Relaxed structures: R-3m NiBr2(0001) on Fm-3m BaF2(111)

4 cells of NiBr2(0001) on 3 of BaF2(111), with [2-1-10] along [1-21]; the film is strained by +3.5% and +3.5% in the plane and −3.8% along its normal. The learned potential PET-MAD placed the film on the substrate, for up to three pairs of terminations. DFT then relaxed up to 6 Å on each side of the interface, with the rest of the substrate held and the rest of the film rigid, and the same atoms of each slab alone.

The interface (18 Ba, 24 Br, 36 F and 12 Ni atoms), relaxed in r2SCAN+rVV10:
90
Lattice="0 7.5386 0 -6.5286 -3.7693 0 0 0 50.4" pbc="T T F"
F -4.352 -0.002 6.821
F -2.176 3.768 6.821
F 0 7.537 6.821
Ba -2.179 1.251 7.646
Ba -4.355 5.02 7.646
Ba -0.003 5.02 7.646
F -4.353 2.509 8.554
F -0.001 2.509 8.554
F -2.177 6.278 8.554
F -4.352 -2.511 10.29
F -6.528 1.258 10.29
F -2.175 1.258 10.29
Ba -2.181 -1.257 11.2
Ba -4.357 2.512 11.2
Ba -0.004 2.512 11.2
F -4.352 0 12.101
F 0 0 12.101
F -2.176 3.769 12.101
F -2.176 -1.256 13.878
F -4.352 2.513 13.878
F 0 2.513 13.878
Ba -4.352 0 14.766
Ba 0 0 14.766
Ba -2.176 3.769 14.766
F -4.352 -2.513 15.655
F -2.176 1.256 15.655
F 0 5.026 15.655
F -4.352 0 17.432
F 0 0 17.432
F -2.176 3.769 17.432
Ba -4.352 -2.513 18.32
Ba -2.176 1.256 18.32
Ba 0 5.026 18.32
F -2.176 -1.256 19.208
F -4.352 2.513 19.208
F 0 2.513 19.208
F -4.352 -2.513 20.985
F -2.176 1.256 20.985
F 0 5.026 20.985
Ba -6.527 -1.259 21.881
Ba -2.176 -1.254 21.881
Ba -4.355 2.511 21.881
F -4.352 -0.001 22.805
F 0 0 22.806
F -2.176 3.769 22.786
F -6.513 -1.261 24.53
F -2.171 -1.243 24.531
F -4.362 2.506 24.529
Ba -4.35 0 25.442
Ba -6.525 3.767 25.444
Ba -2.172 3.77 25.417
F -2.175 1.279 26.225
F -4.331 5.012 26.228
F -0.011 5.015 26.247
Br -5.35 -1.781 29.157
Br -2.071 0.082 29.158
Br -5.327 1.99 29.153
Br -2.073 3.865 29.151
Ni -4.25 0.096 30.533
Ni -0.984 1.979 30.526
Ni -4.251 3.865 30.523
Ni -0.984 5.753 30.524
Br -6.424 -3.673 31.9
Br -3.163 -1.793 31.9
Br -6.429 0.101 31.899
Br -3.158 1.98 31.899
Br -4.25 0.096 35.056
Br -0.985 1.981 35.056
Br -4.25 3.866 35.056
Br -0.985 5.75 35.056
Ni -6.426 -3.673 36.421
Ni -3.161 -1.788 36.421
Ni -6.426 0.096 36.421
Ni -3.161 1.981 36.421
Br -5.338 -1.788 37.785
Br -2.073 0.096 37.785
Br -5.338 1.981 37.785
Br -2.073 3.866 37.785
Br -6.426 -3.673 40.895
Br -3.161 -1.788 40.895
Br -6.426 0.096 40.895
Br -3.161 1.981 40.895
Ni -5.338 -1.788 42.26
Ni -2.073 0.096 42.26
Ni -5.338 1.981 42.26
Ni -2.073 3.866 42.26
Br -4.25 0.096 43.625
Br -0.985 1.981 43.625
Br -4.25 3.866 43.625
Br -0.985 5.75 43.625

The strained slab of R-3m NiBr2(0001) alone (24 Br and 12 Ni atoms), relaxed in r2SCAN+rVV10:
36
Lattice="0 7.5386 0 -6.5286 -3.7693 0 0 0 28" pbc="T T F"
Br -5.337 -1.788 6.78
Br -2.073 0.097 6.779
Br -5.338 1.981 6.779
Br -2.073 3.866 6.779
Ni -4.249 0.097 8.152
Ni -0.985 1.981 8.152
Ni -4.249 3.865 8.152
Ni -0.985 5.751 8.152
Br -6.425 -3.673 9.521
Br -3.161 -1.788 9.521
Br -6.425 0.097 9.521
Br -3.161 1.981 9.521
Br -4.249 0.096 12.635
Br -0.985 1.981 12.635
Br -4.249 3.865 12.635
Br -0.985 5.75 12.635
Ni -6.425 -3.673 14
Ni -3.161 -1.789 14
Ni -6.425 0.096 14
Ni -3.161 1.981 14
Br -5.337 -1.789 15.365
Br -2.073 0.096 15.365
Br -5.337 1.981 15.365
Br -2.073 3.865 15.365
Br -6.425 -3.673 18.475
Br -3.161 -1.789 18.475
Br -6.425 0.096 18.475
Br -3.161 1.981 18.475
Ni -5.337 -1.789 19.839
Ni -2.073 0.096 19.839
Ni -5.337 1.981 19.839
Ni -2.073 3.865 19.839
Br -4.249 0.096 21.204
Br -0.985 1.981 21.204
Br -4.249 3.865 21.204
Br -0.985 5.75 21.204
